Relaxed structures: Au5Sn with Bi on 2 of 4 Sn sites

The cell and atoms relaxed within their starting symmetry. The learned potential PET-MAD chose the sites of any additives.

The crystal (Au20Bi2Sn2), relaxed in r2SCAN:
{"group": "C2", "cell": {"a": 11.449, "b": 9.868, "c": 9.861, "beta": 124.66}, "sites": [["Au", "4c", 0.008, 0.9991, 0.1544], ["Au", "4c", 0.0091, 0.2417, 0.6736], ["Au", "4c", 0.0151, 0.5119, 0.2001], ["Au", "4c", 0.0161, 0.7697, 0.6868], ["Au", "4c", 0.235, 0.0736, 0.4751], ["Au", "4c", 0.2401, 0.8292, 0.6383], ["Au", "4c", 0.2447, 0.0998, 0.1507], ["Au", "4c", 0.2472, 0.5572, 0.1514], ["Au", "4c", 0.2478, 0.8369, 0.0349], ["Au", "4c", 0.2486, 0.8086, 0.3391], ["Bi", "2a", 0, 0.2847, 0], ["Bi", "2b", 0, 0.5129, 0.5], ["Sn", "2a", 0, 0.7378, 0], ["Sn", "2b", 0, 0.0088, 0.5]]}
